Relaxed structures from a DFT study of an adlayer of CHC on Mo(321)

They can include metastable forms and reference structures, such as a clean host or a free molecule. Learned potentials proposed many of the starting structures, and made any amorphous part.

A slab (C10H5Mo66), relaxed in rev-vdW-DF2 with the first 30 atoms held:
81
Lattice="9.9571 0 0 -1.9914 11.1768 0 0 0 27.5" pbc="T T F"
Mo 0 0 6
Mo 7.966 1.863 6
Mo 5.974 3.726 6
Mo 3.983 5.588 6
Mo 1.991 7.451 6
Mo 0 9.314 6
Mo 2.987 0.532 6.841
Mo 0.996 2.395 6.841
Mo 8.961 4.258 6.841
Mo 6.97 6.121 6.841
Mo 4.978 7.983 6.841
Mo 2.987 9.846 6.841
Mo 5.974 1.065 7.683
Mo 3.983 2.927 7.683
Mo 1.991 4.79 7.683
Mo 0 6.653 7.683
Mo 7.966 8.516 7.683
Mo 5.974 10.379 7.683
Mo 8.961 1.597 8.525
Mo 6.97 3.46 8.525
Mo 4.978 5.322 8.525
Mo 2.987 7.185 8.525
Mo 0.996 9.048 8.525
Mo -0.996 10.911 8.525
Mo 3.983 0.266 9.366
Mo 1.991 2.129 9.366
Mo 0 3.992 9.366
Mo 7.966 5.854 9.366
Mo 5.974 7.717 9.366
Mo 3.983 9.58 9.366
Mo 6.975 0.797 10.218
Mo 4.997 2.662 10.198
Mo 2.986 4.513 10.247
Mo 1.006 6.384 10.167
Mo -0.987 8.251 10.238
Mo 6.985 10.108 10.173
Mo 0.03 1.327 11.031
Mo 5.996 5.053 11.031
Mo 8.013 3.17 11.091
Mo 4.023 6.89 11.055
Mo 2.021 8.787 11.081
Mo 0.036 10.631 11.088
Mo 3.033 1.832 11.926
Mo -0.963 5.553 11.916
Mo 7.002 7.447 11.894
Mo 5.008 9.262 11.898
Mo 3.026 11.168 11.912
Mo 1.033 3.729 11.963
Mo 8.024 0.451 12.694
Mo 6.021 2.447 12.749
Mo 2.029 6.199 12.725
Mo 0.011 7.903 12.743
Mo 4.025 4.189 12.79
Mo 7.977 9.877 12.761
Mo 0.993 1.142 13.52
Mo 6.958 4.866 13.524
Mo 2.947 8.567 13.52
Mo 4.931 6.677 13.564
Mo 8.876 2.824 13.674
Mo 0.923 10.334 13.674
Mo 4.019 10.893 14.222
Mo 3.95 1.551 14.347
Mo -0.064 5.378 14.335
Mo 7.934 7.282 14.329
Mo 5.886 9.008 14.301
C 7.27 1.565 14.357
Mo 2.026 3.683 14.407
C 3.347 5.537 14.388
C -0.681 9.078 14.391
C 6.01 1.816 14.988
C 2.065 5.798 14.987
C 8.01 9.361 15.001
C 8.316 4.197 15.058
C 2.245 0.487 15.34
C 2.055 1.883 15.269
C 7.94 5.466 15.53
H 7.959 10.079 15.838
H 5.992 2.461 15.885
H 1.99 6.476 15.852
H 0.053 11.101 16.264
H 7.636 5.647 16.574

A slab (C10H5Mo66), relaxed in rev-vdW-DF2 with the first 30 atoms held:
81
Lattice="9.9571 0 0 -1.9914 11.1768 0 0 0 27.5" pbc="T T F"
Mo 0 0 6
Mo 7.966 1.863 6
Mo 5.974 3.726 6
Mo 3.983 5.588 6
Mo 1.991 7.451 6
Mo 0 9.314 6
Mo 2.987 0.532 6.841
Mo 0.996 2.395 6.841
Mo 8.961 4.258 6.841
Mo 6.97 6.121 6.841
Mo 4.978 7.983 6.841
Mo 2.987 9.846 6.841
Mo 5.974 1.065 7.683
Mo 3.983 2.927 7.683
Mo 1.991 4.79 7.683
Mo 0 6.653 7.683
Mo 7.966 8.516 7.683
Mo 5.974 10.379 7.683
Mo 8.961 1.597 8.525
Mo 6.97 3.46 8.525
Mo 4.978 5.322 8.525
Mo 2.987 7.185 8.525
Mo 0.996 9.048 8.525
Mo -0.996 10.911 8.525
Mo 3.983 0.266 9.366
Mo 1.991 2.129 9.366
Mo 0 3.992 9.366
Mo 7.966 5.854 9.366
Mo 5.974 7.717 9.366
Mo 3.983 9.58 9.366
Mo 6.972 0.784 10.227
Mo 4.99 2.661 10.172
Mo 2.993 4.529 10.246
Mo 1.01 6.385 10.166
Mo -0.991 8.251 10.227
Mo 6.985 10.111 10.194
Mo 0.019 1.33 11.033
Mo 2.023 8.778 11.038
Mo 8.011 3.163 11.053
Mo 6.006 5.058 11.077
Mo 4.021 6.901 11.09
Mo 0.038 10.627 11.091
Mo 5.007 0.006 11.935
Mo 3.016 1.827 11.915
Mo 1.025 3.726 11.897
Mo -0.96 5.54 11.903
Mo 7.008 7.441 11.918
Mo 5.014 9.285 11.935
Mo 6.002 2.455 12.699
Mo 0.061 7.918 12.702
Mo 8.015 0.468 12.765
Mo 3.988 4.162 12.755
Mo 2.003 6.173 12.768
Mo 8.018 9.882 12.762
Mo 0.965 1.141 13.515
Mo 6.931 4.822 13.513
Mo 2.999 8.607 13.534
Mo 8.916 2.934 13.564
Mo 0.91 10.365 13.644
Mo 4.918 6.534 13.711
Mo 7.985 7.193 14.221
Mo 3.93 1.575 14.345
Mo -0.108 5.304 14.302
Mo 4.032 11.042 14.327
C 7.294 1.762 14.357
Mo 1.936 3.607 14.389
C 3.296 5.36 14.411
C -0.655 9.041 14.36
Mo 5.95 9.084 14.354
C 5.995 2.003 14.946
C 2.036 5.672 15.015
C 8.056 9.277 15.009
C 4.361 7.931 15.067
C 2.239 0.45 15.34
C 2.019 1.835 15.285
C 3.99 9.213 15.513
H 5.925 2.67 15.824
H 1.987 6.4 15.841
H 8.031 9.909 15.914
H 0.065 11.053 16.262
H 3.681 9.418 16.551

A slab (C10H5Mo66), relaxed in rev-vdW-DF2 with the first 30 atoms held:
81
Lattice="9.9571 0 0 -1.9914 11.1768 0 0 0 27.5" pbc="T T F"
Mo 0 0 6
Mo 7.966 1.863 6
Mo 5.974 3.726 6
Mo 3.983 5.588 6
Mo 1.991 7.451 6
Mo 0 9.314 6
Mo 2.987 0.532 6.841
Mo 0.996 2.395 6.841
Mo 8.961 4.258 6.841
Mo 6.97 6.121 6.841
Mo 4.978 7.983 6.841
Mo 2.987 9.846 6.841
Mo 5.974 1.065 7.683
Mo 3.983 2.927 7.683
Mo 1.991 4.79 7.683
Mo 0 6.653 7.683
Mo 7.966 8.516 7.683
Mo 5.974 10.379 7.683
Mo 8.961 1.597 8.525
Mo 6.97 3.46 8.525
Mo 4.978 5.322 8.525
Mo 2.987 7.185 8.525
Mo 0.996 9.048 8.525
Mo -0.996 10.911 8.525
Mo 3.983 0.266 9.366
Mo 1.991 2.129 9.366
Mo 0 3.992 9.366
Mo 7.966 5.854 9.366
Mo 5.974 7.717 9.366
Mo 3.983 9.58 9.366
Mo 6.98 0.796 10.168
Mo 4.991 2.662 10.24
Mo 2.999 4.519 10.182
Mo 1.001 6.375 10.214
Mo -0.982 8.255 10.187
Mo 6.973 10.109 10.25
Mo 4.01 6.918 11.032
Mo 0.036 1.3 11.066
Mo 8.002 3.192 11.087
Mo 6.013 5.046 11.088
Mo 2.04 8.757 11.055
Mo 0.021 10.646 11.054
Mo 3.017 1.843 11.883
Mo 1.023 3.663 11.927
Mo -0.956 5.583 11.913
Mo 7.011 7.421 11.931
Mo 5.02 9.329 11.926
Mo 3.028 11.141 11.916
Mo 7.993 0.597 12.74
Mo 6.028 2.32 12.739
Mo 3.996 4.287 12.75
Mo 2.038 6.064 12.714
Mo 0.032 8.034 12.711
Mo 7.974 9.792 12.784
Mo 8.951 2.993 13.524
Mo 4.96 6.748 13.515
Mo 0.956 10.371 13.478
Mo 2.949 8.454 13.585
Mo 1.004 1.026 13.683
Mo 6.907 4.753 13.659
Mo 0.058 5.355 14.24
Mo 3.912 1.793 14.308
Mo 1.885 3.521 14.327
Mo 7.933 7.145 14.349
C 5.288 3.506 14.37
C 1.326 7.298 14.367
Mo 5.967 9.237 14.408
Mo 3.766 10.876 14.38
C 7.274 11.133 14.428
C 7.955 0.136 14.994
C 4.036 3.837 14.992
C 0.036 7.485 14.971
C 6.225 6.06 15.326
C 6.031 7.452 15.279
C 1.956 11.058 15.286
C 2.601 0.298 15.364
H 7.785 0.858 15.808
H 4.005 4.543 15.84
H -0.038 8.139 15.86
H 6.03 5.485 16.243
H 1.988 0.253 16.272

A slab (C12H6Mo66), relaxed in rev-vdW-DF2 with the first 30 atoms held:
84
Lattice="9.9571 0 0 -1.9914 11.1768 0 0 0 27.5" pbc="T T F"
Mo 0 0 6
Mo 7.966 1.863 6
Mo 5.974 3.726 6
Mo 3.983 5.588 6
Mo 1.991 7.451 6
Mo 0 9.314 6
Mo 2.987 0.532 6.841
Mo 0.996 2.395 6.841
Mo 8.961 4.258 6.841
Mo 6.97 6.121 6.841
Mo 4.978 7.983 6.841
Mo 2.987 9.846 6.841
Mo 5.974 1.065 7.683
Mo 3.983 2.927 7.683
Mo 1.991 4.79 7.683
Mo 0 6.653 7.683
Mo 7.966 8.516 7.683
Mo 5.974 10.379 7.683
Mo 8.961 1.597 8.525
Mo 6.97 3.46 8.525
Mo 4.978 5.322 8.525
Mo 2.987 7.185 8.525
Mo 0.996 9.048 8.525
Mo -0.996 10.911 8.525
Mo 3.983 0.266 9.366
Mo 1.991 2.129 9.366
Mo 0 3.992 9.366
Mo 7.966 5.854 9.366
Mo 5.974 7.717 9.366
Mo 3.983 9.58 9.366
Mo 6.984 0.793 10.175
Mo 4.982 2.651 10.223
Mo 3.003 4.518 10.179
Mo 0.996 6.38 10.231
Mo -0.98 8.248 10.175
Mo 6.968 10.109 10.242
Mo 7.987 3.198 11.04
Mo 4.004 6.918 11.029
Mo 0.023 10.645 11.038
Mo 0.033 1.317 11.082
Mo 6.013 5.039 11.081
Mo 2.032 8.759 11.08
Mo 3.01 1.859 11.915
Mo 1.027 3.691 11.917
Mo -0.972 5.59 11.916
Mo 7.009 7.417 11.914
Mo 5.005 9.309 11.934
Mo 3.021 11.14 11.916
Mo 8.014 0.583 12.746
Mo 6.022 2.317 12.725
Mo 4.019 4.29 12.717
Mo 2.035 6.029 12.733
Mo 0.04 8.044 12.728
Mo 8.003 9.767 12.744
Mo 8.942 3.006 13.526
Mo 4.958 6.71 13.518
Mo 0.988 10.454 13.537
Mo 0.914 1.052 13.641
Mo 6.889 4.76 13.634
Mo 2.907 8.419 13.668
Mo 3.999 1.671 14.308
C 5.287 3.485 14.342
Mo 7.912 7.162 14.346
Mo 3.935 10.957 14.342
Mo 1.961 3.419 14.357
Mo 0.001 5.446 14.366
C 1.301 7.22 14.361
Mo 5.968 9.203 14.373
C 7.314 10.968 14.368
C 8.055 0.105 14.995
C 4.021 3.788 14.96
C 0.032 7.543 14.964
C 2.36 9.784 15.065
C 0.042 3.69 15.298
C 6.233 6.043 15.339
C 6.004 7.427 15.286
C 0.272 2.307 15.351
C 1.978 11.049 15.54
H 4.006 4.464 15.834
H 0.009 8.222 15.832
H 8.032 0.782 15.863
H 0.09 1.727 16.269
H 6.067 5.463 16.26
H 3.671 0.055 16.585

A slab (C12H6Mo66), relaxed in rev-vdW-DF2 with the first 30 atoms held:
84
Lattice="9.9571 0 0 -1.9914 11.1768 0 0 0 27.5" pbc="T T F"
Mo 0 0 6
Mo 7.966 1.863 6
Mo 5.974 3.726 6
Mo 3.983 5.588 6
Mo 1.991 7.451 6
Mo 0 9.314 6
Mo 2.987 0.532 6.841
Mo 0.996 2.395 6.841
Mo 8.961 4.258 6.841
Mo 6.97 6.121 6.841
Mo 4.978 7.983 6.841
Mo 2.987 9.846 6.841
Mo 5.974 1.065 7.683
Mo 3.983 2.927 7.683
Mo 1.991 4.79 7.683
Mo 0 6.653 7.683
Mo 7.966 8.516 7.683
Mo 5.974 10.379 7.683
Mo 8.961 1.597 8.525
Mo 6.97 3.46 8.525
Mo 4.978 5.322 8.525
Mo 2.987 7.185 8.525
Mo 0.996 9.048 8.525
Mo -0.996 10.911 8.525
Mo 3.983 0.266 9.366
Mo 1.991 2.129 9.366
Mo 0 3.992 9.366
Mo 7.966 5.854 9.366
Mo 5.974 7.717 9.366
Mo 3.983 9.58 9.366
Mo 6.983 0.795 10.171
Mo 4.981 2.656 10.233
Mo 3.001 4.518 10.175
Mo 0.998 6.38 10.223
Mo -0.979 8.247 10.176
Mo 6.968 10.11 10.242
Mo 7.99 3.195 11.039
Mo 4.005 6.918 11.031
Mo 0.026 10.641 11.033
Mo 0.038 1.31 11.08
Mo 6.008 5.041 11.084
Mo 2.034 8.759 11.08
Mo 3.011 1.859 11.925
Mo 1.022 3.69 11.918
Mo -0.977 5.589 11.912
Mo 7.003 7.42 11.912
Mo 5.003 9.314 11.935
Mo 3.022 11.144 11.916
Mo 6.023 2.319 12.733
Mo 4.032 4.296 12.747
Mo 2.04 6.031 12.722
Mo 0.041 8.032 12.723
Mo 8.006 9.755 12.746
Mo 8.016 0.6 12.753
Mo 8.953 3.015 13.546
Mo 4.962 6.72 13.525
Mo 0.991 10.442 13.533
Mo 6.887 4.779 13.642
Mo 0.919 0.991 13.668
Mo 2.908 8.422 13.665
Mo 3.988 1.701 14.304
Mo 1.964 3.492 14.344
Mo 0.014 5.402 14.304
Mo 3.932 10.965 14.343
C 5.318 3.49 14.361
C 1.296 7.192 14.35
Mo 7.929 7.155 14.35
Mo 5.966 9.208 14.372
C 7.304 10.953 14.378
C 8.046 0.112 14.999
C 4.069 3.796 14.996
C 0.031 7.514 14.965
C 0.376 2.34 15.075
C 2.358 9.787 15.067
C 6.24 6.05 15.349
C 6.018 7.436 15.286
C -0.001 3.61 15.541
C 1.977 11.057 15.529
H 0.035 8.19 15.838
H 8.043 0.788 15.868
H 4.072 4.458 15.879
H 6.061 5.476 16.271
H 3.663 0.068 16.571
H -0.298 3.798 16.586

A slab (C12H6Mo66), relaxed in rev-vdW-DF2 with the first 30 atoms held:
84
Lattice="9.9571 0 0 -1.9914 11.1768 0 0 0 27.5" pbc="T T F"
Mo 0 0 6
Mo 7.966 1.863 6
Mo 5.974 3.726 6
Mo 3.983 5.588 6
Mo 1.991 7.451 6
Mo 0 9.314 6
Mo 2.987 0.532 6.841
Mo 0.996 2.395 6.841
Mo 8.961 4.258 6.841
Mo 6.97 6.121 6.841
Mo 4.978 7.983 6.841
Mo 2.987 9.846 6.841
Mo 5.974 1.065 7.683
Mo 3.983 2.927 7.683
Mo 1.991 4.79 7.683
Mo 0 6.653 7.683
Mo 7.966 8.516 7.683
Mo 5.974 10.379 7.683
Mo 8.961 1.597 8.525
Mo 6.97 3.46 8.525
Mo 4.978 5.322 8.525
Mo 2.987 7.185 8.525
Mo 0.996 9.048 8.525
Mo -0.996 10.911 8.525
Mo 3.983 0.266 9.366
Mo 1.991 2.129 9.366
Mo 0 3.992 9.366
Mo 7.966 5.854 9.366
Mo 5.974 7.717 9.366
Mo 3.983 9.58 9.366
Mo 6.987 0.793 10.178
Mo 4.985 2.65 10.228
Mo 3.002 4.517 10.192
Mo 0.997 6.368 10.229
Mo -0.987 8.25 10.165
Mo 6.974 10.117 10.246
Mo 7.994 3.192 11.041
Mo 4.004 6.918 11.03
Mo 2.038 8.756 11.043
Mo 0.03 1.318 11.097
Mo 6.015 5.038 11.085
Mo 0.023 10.647 11.056
Mo 3.01 1.841 11.908
Mo 1.032 3.682 11.938
Mo -0.97 5.589 11.931
Mo 7.005 7.418 11.917
Mo 5.017 9.322 11.906
Mo 3.031 11.139 11.916
Mo 6.061 2.32 12.725
Mo 4.02 4.282 12.715
Mo 0.022 8.048 12.685
Mo 7.975 9.782 12.747
Mo 8.009 0.58 12.767
Mo 2.022 6.051 12.761
Mo 8.97 3.021 13.538
Mo 4.942 6.727 13.511
Mo 0.961 10.358 13.48
Mo 6.887 4.76 13.627
Mo 2.957 8.457 13.559
Mo 0.982 1.02 13.78
Mo 3.963 1.732 14.294
C 5.269 3.482 14.332
Mo 7.905 7.179 14.342
Mo 1.929 3.488 14.371
Mo 0.017 5.528 14.389
C 1.324 7.359 14.369
Mo 5.938 9.185 14.387
Mo 3.808 10.856 14.384
C 7.282 10.971 14.416
C 0.028 7.649 14.941
C 7.989 0.069 14.998
C 4.012 3.814 14.958
C 0.025 3.759 15.302
C 6.228 6.029 15.322
C 5.995 7.412 15.289
C 2.01 10.991 15.302
C 2.671 0.239 15.402
C 0.232 2.373 15.383
H 7.892 0.791 15.823
H 4.005 4.473 15.844
H -0.048 8.335 15.8
H 6.072 5.446 16.243
H 2.081 0.253 16.325
H 0.041 1.83 16.324

A slab (C12H6Mo66), relaxed in rev-vdW-DF2 with the first 30 atoms held:
84
Lattice="9.9571 0 0 -1.9914 11.1768 0 0 0 27.5" pbc="T T F"
Mo 0 0 6
Mo 7.966 1.863 6
Mo 5.974 3.726 6
Mo 3.983 5.588 6
Mo 1.991 7.451 6
Mo 0 9.314 6
Mo 2.987 0.532 6.841
Mo 0.996 2.395 6.841
Mo 8.961 4.258 6.841
Mo 6.97 6.121 6.841
Mo 4.978 7.983 6.841
Mo 2.987 9.846 6.841
Mo 5.974 1.065 7.683
Mo 3.983 2.927 7.683
Mo 1.991 4.79 7.683
Mo 0 6.653 7.683
Mo 7.966 8.516 7.683
Mo 5.974 10.379 7.683
Mo 8.961 1.597 8.525
Mo 6.97 3.46 8.525
Mo 4.978 5.322 8.525
Mo 2.987 7.185 8.525
Mo 0.996 9.048 8.525
Mo -0.996 10.911 8.525
Mo 3.983 0.266 9.366
Mo 1.991 2.129 9.366
Mo 0 3.992 9.366
Mo 7.966 5.854 9.366
Mo 5.974 7.717 9.366
Mo 3.983 9.58 9.366
Mo 6.989 0.796 10.176
Mo 4.984 2.653 10.236
Mo 2.997 4.516 10.189
Mo 0.997 6.368 10.218
Mo -0.987 8.251 10.167
Mo 6.975 10.12 10.249
Mo 7.994 3.186 11.04
Mo 4.003 6.919 11.031
Mo 2.04 8.754 11.043
Mo 0.034 1.313 11.099
Mo 6.011 5.039 11.086
Mo 0.025 10.644 11.053
Mo 3.004 1.84 11.925
Mo 1.024 3.686 11.939
Mo -0.981 5.586 11.919
Mo 6.997 7.421 11.916
Mo 5.015 9.325 11.904
Mo 3.032 11.142 11.913
Mo 6.055 2.317 12.735
Mo 4.034 4.282 12.726
Mo 2.025 6.053 12.747
Mo 0.018 8.03 12.68
Mo 8.014 0.593 12.775
Mo 7.985 9.775 12.751
Mo 4.938 6.731 13.517
Mo 0.97 10.334 13.479
Mo 8.974 3.023 13.554
Mo 6.883 4.782 13.632
Mo 2.954 8.454 13.563
Mo 0.993 0.946 13.838
Mo 3.94 1.768 14.305
C 5.289 3.489 14.344
Mo 0.016 5.468 14.317
Mo 7.914 7.166 14.346
Mo 1.92 3.595 14.375
C 1.314 7.322 14.352
Mo 5.933 9.181 14.382
Mo 3.803 10.862 14.374
C 7.279 10.948 14.434
C 0.025 7.602 14.942
C 7.984 0.065 15.002
C 4.047 3.834 14.978
C 0.35 2.39 15.098
C 6.228 6.034 15.332
C 6.002 7.418 15.293
C 2.008 11.013 15.281
C 2.658 0.241 15.39
C -0.031 3.662 15.549
H 7.898 0.777 15.837
H -0.025 8.283 15.809
H 4.045 4.49 15.866
H 2.09 0.236 16.327
H 6.051 5.453 16.251
H -0.353 3.867 16.583

A slab (C16H8Mo66), relaxed in rev-vdW-DF2 with the first 30 atoms held:
90
Lattice="9.9571 0 0 -1.9914 11.1768 0 0 0 27.5" pbc="T T F"
Mo 0 0 6
Mo 7.966 1.863 6
Mo 5.974 3.726 6
Mo 3.983 5.588 6
Mo 1.991 7.451 6
Mo 0 9.314 6
Mo 2.987 0.532 6.841
Mo 0.996 2.395 6.841
Mo 8.961 4.258 6.841
Mo 6.97 6.121 6.841
Mo 4.978 7.983 6.841
Mo 2.987 9.846 6.841
Mo 5.974 1.065 7.683
Mo 3.983 2.927 7.683
Mo 1.991 4.79 7.683
Mo 0 6.653 7.683
Mo 7.966 8.516 7.683
Mo 5.974 10.379 7.683
Mo 8.961 1.597 8.525
Mo 6.97 3.46 8.525
Mo 4.978 5.322 8.525
Mo 2.987 7.185 8.525
Mo 0.996 9.048 8.525
Mo -0.996 10.911 8.525
Mo 3.983 0.266 9.366
Mo 1.991 2.129 9.366
Mo 0 3.992 9.366
Mo 7.966 5.854 9.366
Mo 5.974 7.717 9.366
Mo 3.983 9.58 9.366
Mo 0.994 6.381 10.147
Mo 6.967 0.791 10.159
Mo 4.982 2.664 10.235
Mo 2.979 4.509 10.169
Mo -0.978 8.259 10.223
Mo 6.964 10.111 10.19
Mo 0.044 1.32 11.035
Mo 6.006 5.035 11.037
Mo 4.031 6.885 11.016
Mo 7.999 3.194 11.083
Mo 2.031 8.782 11.089
Mo 0.038 10.646 11.06
Mo 3.009 1.815 11.935
Mo 1.038 3.724 11.918
Mo -0.957 5.586 11.895
Mo 6.965 7.397 11.931
Mo 5.002 9.295 11.93
Mo 3.036 11.157 11.91
Mo 2.059 6.137 12.634
Mo 8.042 0.573 12.697
Mo 6.03 2.31 12.723
Mo 4.01 4.234 12.749
Mo 0.04 7.89 12.691
Mo 8.008 9.783 12.737
Mo 9.059 2.99 13.617
Mo 3.053 8.422 13.595
Mo 6.871 4.711 13.657
Mo 5.068 6.677 13.665
Mo 0.902 10.262 13.671
Mo 1.011 1.093 13.776
Mo 3.898 1.671 14.401
C 5.231 3.354 14.394
Mo 2.023 3.829 14.43
Mo -0.116 5.495 14.448
Mo 7.89 7.248 14.42
C -0.736 8.905 14.398
Mo 6.013 9.365 14.371
Mo 3.847 10.979 14.353
C 8.963 1.12 14.527
C 2.063 6.18 14.64
C 4.916 4.695 14.754
C -1.03 10.241 14.772
C 7.947 0.252 14.98
C 8.379 4.117 15.117
C 2.406 9.621 15.083
C 1.883 1.836 15.396
C 5.776 7.442 15.362
H 7.12 0.83 15.556
C 7.936 5.335 15.622
C 2.008 10.872 15.577
H 4.536 4.916 15.76
C 1.686 5.585 15.783
H -1.419 10.44 15.779
C 2.694 2.616 16.117
C 6.662 8.145 16.087
H 7.504 5.45 16.625
H 1.628 11.022 16.596
H 1.811 5.798 16.845
H 6.843 8.385 17.134
H 2.905 2.83 17.164

A slab (C16H8Mo66), relaxed in rev-vdW-DF2 with the first 30 atoms held:
90
Lattice="9.9571 0 0 -1.9914 11.1768 0 0 0 27.5" pbc="T T F"
Mo 0 0 6
Mo 7.966 1.863 6
Mo 5.974 3.726 6
Mo 3.983 5.588 6
Mo 1.991 7.451 6
Mo 0 9.314 6
Mo 2.987 0.532 6.841
Mo 0.996 2.395 6.841
Mo 8.961 4.258 6.841
Mo 6.97 6.121 6.841
Mo 4.978 7.983 6.841
Mo 2.987 9.846 6.841
Mo 5.974 1.065 7.683
Mo 3.983 2.927 7.683
Mo 1.991 4.79 7.683
Mo 0 6.653 7.683
Mo 7.966 8.516 7.683
Mo 5.974 10.379 7.683
Mo 8.961 1.597 8.525
Mo 6.97 3.46 8.525
Mo 4.978 5.322 8.525
Mo 2.987 7.185 8.525
Mo 0.996 9.048 8.525
Mo -0.996 10.911 8.525
Mo 3.983 0.266 9.366
Mo 1.991 2.129 9.366
Mo 0 3.992 9.366
Mo 7.966 5.854 9.366
Mo 5.974 7.717 9.366
Mo 3.983 9.58 9.366
Mo 0.99 6.383 10.143
Mo 6.985 0.805 10.219
Mo 5.004 2.665 10.235
Mo 2.991 4.505 10.171
Mo -0.983 8.255 10.219
Mo 6.966 10.1 10.171
Mo 0.05 1.315 11.03
Mo 6.009 5.028 11.048
Mo 4.026 6.89 11.016
Mo 0.035 10.641 11.026
Mo 7.996 3.201 11.117
Mo 2.022 8.785 11.08
Mo 3.013 1.821 11.945
Mo 1.03 3.741 11.915
Mo -0.959 5.577 11.892
Mo 6.959 7.407 11.938
Mo 4.996 9.301 11.928
Mo 3.007 11.159 11.895
Mo 2.052 6.154 12.611
Mo 8.092 0.547 12.693
Mo 4.027 4.233 12.746
Mo 0.011 7.908 12.699
Mo 8 9.843 12.711
Mo 6.051 2.28 12.87
Mo 1.087 1.134 13.646
Mo 9.049 2.923 13.598
Mo 3.014 8.419 13.615
Mo 0.872 10.29 13.632
Mo 6.86 4.753 13.686
Mo 5.046 6.708 13.662
Mo 3.747 10.967 14.322
C 5.16 3.401 14.439
Mo 2.036 3.869 14.412
Mo -0.13 5.475 14.405
Mo 7.9 7.275 14.413
C -0.776 8.962 14.397
Mo 6.035 9.367 14.38
Mo 3.834 1.722 14.459
C 2.054 6.207 14.623
C 7.365 1.39 14.662
C -1.054 10.318 14.733
C 4.883 4.749 14.772
C 7.748 0.064 14.876
C 8.399 4.124 15.086
C 2.327 9.615 15.096
C 1.7 1.906 15.37
C 5.75 7.423 15.373
H 7.396 2.123 15.474
C 7.958 5.34 15.615
C 1.931 10.873 15.571
H -1.435 10.565 15.732
H 4.499 4.992 15.771
C 1.674 5.59 15.758
C 2.595 2.552 16.128
C 6.657 8.1 16.09
H 7.573 5.449 16.638
H 1.515 11.039 16.574
H 1.76 5.817 16.821
H 6.817 8.383 17.13
H 2.721 2.797 17.182

A slab (C16H8Mo66), relaxed in rev-vdW-DF2 with the first 30 atoms held:
90
Lattice="9.9571 0 0 -1.9914 11.1768 0 0 0 27.5" pbc="T T F"
Mo 0 0 6
Mo 7.966 1.863 6
Mo 5.974 3.726 6
Mo 3.983 5.588 6
Mo 1.991 7.451 6
Mo 0 9.314 6
Mo 2.987 0.532 6.841
Mo 0.996 2.395 6.841
Mo 8.961 4.258 6.841
Mo 6.97 6.121 6.841
Mo 4.978 7.983 6.841
Mo 2.987 9.846 6.841
Mo 5.974 1.065 7.683
Mo 3.983 2.927 7.683
Mo 1.991 4.79 7.683
Mo 0 6.653 7.683
Mo 7.966 8.516 7.683
Mo 5.974 10.379 7.683
Mo 8.961 1.597 8.525
Mo 6.97 3.46 8.525
Mo 4.978 5.322 8.525
Mo 2.987 7.185 8.525
Mo 0.996 9.048 8.525
Mo -0.996 10.911 8.525
Mo 3.983 0.266 9.366
Mo 1.991 2.129 9.366
Mo 0 3.992 9.366
Mo 7.966 5.854 9.366
Mo 5.974 7.717 9.366
Mo 3.983 9.58 9.366
Mo 6.969 0.788 10.158
Mo 4.98 2.666 10.226
Mo 2.978 4.523 10.182
Mo 0.995 6.377 10.158
Mo -0.994 8.254 10.226
Mo 6.96 10.111 10.182
Mo 0.04 1.311 11.031
Mo 4.023 6.899 11.031
Mo 7.998 3.189 11.078
Mo 6.009 5.051 11.062
Mo 2.024 8.778 11.078
Mo 0.035 10.639 11.062
Mo 3.001 1.809 11.917
Mo 1.036 3.704 11.914
Mo -0.946 5.582 11.904
Mo 6.984 7.398 11.917
Mo 5.019 9.293 11.914
Mo 3.037 11.171 11.905
Mo 8.044 0.554 12.703
Mo 6.04 2.302 12.702
Mo 4.019 4.187 12.735
Mo 2.07 6.143 12.702
Mo 0.065 7.89 12.702
Mo 8.001 9.775 12.735
Mo 9.066 2.966 13.602
Mo 3.092 8.554 13.602
Mo 6.866 4.671 13.672
Mo 0.891 10.26 13.672
Mo 1 1.06 13.769
Mo 4.983 6.648 13.77
Mo 3.893 1.653 14.387
C 5.24 3.312 14.386
Mo 2.009 3.761 14.376
Mo -0.141 5.46 14.396
Mo 7.876 7.241 14.387
C -0.734 8.9 14.386
Mo 5.992 9.35 14.376
Mo 3.842 11.049 14.396
C 8.975 1.109 14.533
C 3.001 6.698 14.532
C 4.927 4.637 14.775
C -1.048 10.226 14.775
C 7.957 0.245 14.981
C 1.983 5.834 14.98
C 8.381 4.097 15.11
C 2.406 9.685 15.11
C 1.875 1.823 15.389
C 5.859 7.411 15.389
H 7.147 0.83 15.58
C 7.956 5.329 15.605
H 1.173 6.42 15.579
C 1.981 10.917 15.604
H 4.527 4.824 15.78
H -1.448 10.413 15.779
C 2.706 2.608 16.089
C 6.69 8.196 16.089
H 7.545 5.468 16.613
H 1.571 11.057 16.613
H 2.95 2.829 17.127
H 6.935 8.416 17.127
